Relaxed surfaces of PtIn (P6/mmm)

Miller indices refer to the conventional cell with roughly a = 5.5 Å, c = 4.5 Å. A slab's termination, or an adsorbate's site, needn't be the most stable one. Unless it was free, the lattice is the bulk crystal's, which may come from another functional.

A (0001) slab (6 In and 6 Pt atoms), relaxed in RPBE with the first 6 atoms held:
12
Lattice="5.6783 0 0 -2.8391 4.9175 0 0 0 21.3139" pbc="T T F"
In 2.839 1.639 9.495
In 0 3.278 9.495
In 0 0 11.819
Pt 2.839 0 11.819
Pt -1.42 2.459 11.819
Pt 1.42 2.459 11.819
In 0 0 6.955
Pt 2.839 0 7.309
Pt -1.42 2.459 7.309
Pt 1.42 2.459 7.309
In 2.839 1.639 14.254
In 0 3.278 14.254

A (0001) slab (6 In and 6 Pt atoms), relaxed in RPBE with the first 6 atoms held:
12
Lattice="5.6783 0 0 -2.8391 4.9175 0 0 0 21.3139" pbc="T T F"
In 0 0 5.705
Pt 2.839 0 6.059
Pt -1.42 2.459 6.059
Pt 1.42 2.459 6.059
In 2.839 1.639 8.245
In 0 3.278 8.245
Pt 2.839 0 10.556
Pt -1.42 2.459 10.556
Pt 1.42 2.459 10.556
In 0 0 10.66
In 2.839 1.639 13.003
In 0 3.278 13.003

A (0001) slab with H added as an adsorbate (1 H, 6 In and 6 Pt atoms), relaxed in RPBE with the first 6 atoms held:
13
Lattice="5.6783 0 0 -2.8391 4.9175 0 0 0 21.3139" pbc="T T F"
In 2.839 1.639 5.81
In 0 3.278 5.81
In 0 0 8.245
Pt 2.839 0 8.245
Pt -1.42 2.459 8.245
Pt 1.42 2.459 8.245
In 2.839 1.639 10.538
In 0 3.278 10.561
Pt 2.839 0.034 12.81
Pt 1.449 2.442 12.81
Pt 4.229 2.442 12.81
In 0 0 13.122
H 0 3.278 13.614

A (0001) slab with H added as an adsorbate (1 H, 6 In and 6 Pt atoms), relaxed in RPBE with the first 6 atoms held:
13
Lattice="5.6783 0 0 -2.8391 4.9175 0 0 0 21.3139" pbc="T T F"
In 2.839 1.639 5.81
In 0 3.278 5.81
In 0 0 8.245
Pt 2.839 0 8.245
Pt -1.42 2.459 8.245
Pt 1.42 2.459 8.245
In 2.84 1.603 10.562
In 0 3.315 10.562
Pt -1.418 2.459 12.751
Pt 1.421 2.459 12.751
Pt 2.843 0 12.883
In 0.002 0 13.077
H 2.85 0 14.473

A (0001) slab with S added as an adsorbate (6 In, 6 Pt and 1 S atoms), relaxed in RPBE with the first 6 atoms held:
13
Lattice="5.6783 0 0 -2.8391 4.9175 0 0 0 21.3139" pbc="T T F"
In 0 0 5.705
Pt 2.839 0 6.059
Pt -1.42 2.459 6.059
Pt 1.42 2.459 6.059
In 2.839 1.639 8.245
In 0 3.278 8.245
Pt -1.42 2.461 10.518
Pt 1.421 2.46 10.537
Pt 2.833 0 10.569
In 5.675 0.003 10.582
In 2.725 1.602 12.927
In 0.113 3.315 12.926
S 4.28 2.42 14.643

A (0001) slab with S added as an adsorbate (6 In, 6 Pt and 1 S atoms), relaxed in RPBE with the first 6 atoms held:
13
Lattice="5.6783 0 0 -2.8391 4.9175 0 0 0 21.3139" pbc="T T F"
In 2.839 1.639 5.81
In 0 3.278 5.81
In 0 0 8.245
Pt 2.839 0 8.245
Pt -1.42 2.459 8.245
Pt 1.42 2.459 8.245
In 2.839 1.639 10.542
In 0 3.278 10.572
In 0 0 12.84
Pt 2.839 0.036 12.856
Pt 1.451 2.441 12.856
Pt 4.228 2.441 12.856
S 0 3.278 14.546

A (0001) slab with S added as an adsorbate (6 In, 6 Pt and 1 S atoms), relaxed in RPBE with the first 6 atoms held:
13
Lattice="5.6783 0 0 -2.8391 4.9175 0 0 0 21.3139" pbc="T T F"
In 0 0 5.705
Pt 2.839 0 6.059
Pt -1.42 2.459 6.059
Pt 1.42 2.459 6.059
In 2.839 1.639 8.245
In 0 3.278 8.245
Pt 2.766 0.003 10.515
Pt 1.386 2.394 10.515
Pt 4.256 2.457 10.495
In 2.757 4.87 10.957
In 0.03 3.296 12.911
In 3.025 1.747 12.98
S 2.149 4.519 13.752
